Relaxed point defects in LaAgAl3 (I4mm)

Each is one defect in a periodic cell, named by the atoms that it adds and removes. Nearby atoms may have rearranged, and its site needn't be the most stable one. Unless it was free, the lattice is the bulk crystal's, which may come from another functional.

One interstitial H atom (Ag2Al6HLa2), relaxed in r2SCAN with the lattice free:
11
Lattice="4.4233 4.367 0.0029 4.4341 -4.3779 0.0033 6.6475 -6.5666 -5.4867" pbc="T T T"
La 11.051 -6.562 -5.48
H 11.387 -4.389 -4.477
Al 8.894 -8.768 -4.411
Al 8.761 -4.388 -4.435
Al 8.885 -6.561 -2.841
Al 6.636 -4.393 -2.83
Al 8.888 -2.219 -2.845
Al 10.971 -4.387 -2.725
Ag 2.248 -2.181 -1.467
Ag 6.67 -2.215 -1.475
La 8.844 -0.033 -0.031
